Relaxed structures from a DFT study of Si on Sc's site at the antiphase boundary on (111) in Al3Sc (Pm-3m); with a shift of 1/2[1-10]

They can include metastable forms, forms that only their symmetry keeps from distorting, and reference structures, such as a clean host or a free molecule. Many lattices were held, and may come from another functional. Learned potentials proposed many of the starting structures, and made any amorphous part.

A periodic cell with the fault and a point defect at one site (90 Al, 29 Sc and 1 Si atoms), relaxed in r2SCAN:
120
Lattice="8.668 -5.0045 0 0 10.0089 0 -1.3233 -0.764 23.8089" pbc="T T T"
Si 2.837 1.899 1.051
Sc 5.723 -3.372 1.199
Al 7.169 -0.872 1.198
Al 1.435 -0.799 1.2
Al 4.237 -0.797 1.202
Al 0.014 1.631 1.201
Al 5.654 1.631 1.202
Al 1.395 4.116 1.213
Al 4.277 4.114 1.212
Al 7.17 4.133 1.198
Sc -0.053 6.636 1.199
Al 2.835 6.648 1.205
Al 1.432 0.823 3.495
Al 4.239 0.824 3.5
Al 2.836 3.259 3.517
Al 7.173 -4.192 3.567
Sc 2.834 -1.732 3.563
Al 5.707 -1.701 3.562
Al 7.164 0.812 3.563
Sc -0.088 3.316 3.567
Sc 5.757 3.317 3.567
Al 1.384 5.794 3.566
Al 4.285 5.795 3.563
Al -0.039 8.307 3.563
Al 4.282 -2.533 5.928
Al 7.178 -2.533 5.932
Sc -0.055 -0.035 5.934
Al 2.838 -0.039 5.907
Sc 5.728 -0.034 5.937
Al 1.385 2.472 5.909
Al 4.296 2.475 5.915
Al 7.173 2.466 5.928
Al -0.051 4.971 5.927
Sc 2.838 4.971 5.937
Al 5.725 4.973 5.927
Al 1.402 7.48 5.932
Sc 5.728 -3.37 8.305
Al 1.389 -0.866 8.293
Al 4.296 -0.861 8.291
Al 7.165 -0.866 8.3
Al -0.053 1.629 8.294
Sc 2.839 1.635 8.282
Al 5.726 1.628 8.295
Al 1.406 4.145 8.293
Al 4.277 4.139 8.295
Al 7.189 4.146 8.296
Sc -0.05 6.64 8.305
Al 2.836 6.632 8.301
Sc 2.856 -1.692 10.575
Sc -0.033 3.313 10.574
Sc 5.747 3.313 10.571
Al 1.405 0.807 10.71
Al 7.18 0.806 10.72
Al 4.292 5.809 10.721
Al 7.194 -4.191 10.771
Al 5.75 -1.692 10.771
Al 4.302 0.815 10.765
Al 2.861 3.311 10.766
Al 1.414 5.818 10.771
Al -0.028 8.318 10.771
Al 4.378 -2.484 13.075
Al 0.057 0.026 13.122
Al 2.933 0.018 13.074
Al 5.832 0.024 13.124
Al 1.487 2.523 13.074
Al 7.267 2.521 13.074
Al 0.043 5.023 13.076
Al 2.943 5.029 13.125
Al 5.822 5.023 13.074
Sc 7.27 -2.482 13.276
Sc 4.38 2.522 13.275
Sc 1.491 7.528 13.277
Sc 4.397 -0.804 15.538
Al 7.29 -0.795 15.549
Al 5.85 1.696 15.549
Sc 1.508 4.199 15.541
Al 4.4 4.209 15.548
Sc 7.288 4.201 15.539
Al 5.83 -3.314 15.552
Al 1.511 -0.795 15.552
Al 0.072 1.697 15.553
Al 2.939 1.69 15.555
Al 0.051 6.696 15.552
Al 2.961 6.7 15.55
Al 7.29 -4.137 17.922
Al 2.947 -1.644 17.917
Al 5.845 -1.637 17.919
Sc 1.511 0.864 17.922
Al 4.4 0.865 17.922
Sc 7.29 0.865 17.909
Al 0.056 3.363 17.918
Al 2.957 3.367 17.923
Al 5.836 3.362 17.914
Al 1.511 5.87 17.922
Sc 4.401 5.87 17.909
Al 0.068 8.371 17.922
Al 4.4 -2.466 20.277
Sc 7.292 -2.468 20.301
Al 0.067 0.028 20.295
Al 2.962 0.028 20.29
Al 5.844 0.031 20.278
Al 1.514 2.542 20.286
Sc 4.405 2.537 20.298
Al 7.296 2.537 20.276
Al 0.073 5.036 20.279
Al 2.955 5.036 20.281
Al 5.852 5.037 20.276
Sc 1.514 7.537 20.297
Sc 4.431 -0.821 22.636
Sc 1.513 4.228 22.645
Sc 7.261 4.182 22.636
Al 5.854 -3.312 22.656
Al 1.512 -0.768 22.709
Al 7.301 -0.801 22.651
Al 0.075 1.681 22.674
Al 2.953 1.683 22.671
Al 5.837 1.692 22.655
Al 4.392 4.203 22.651
Al 0.066 6.718 22.652
Al 2.958 6.719 22.652
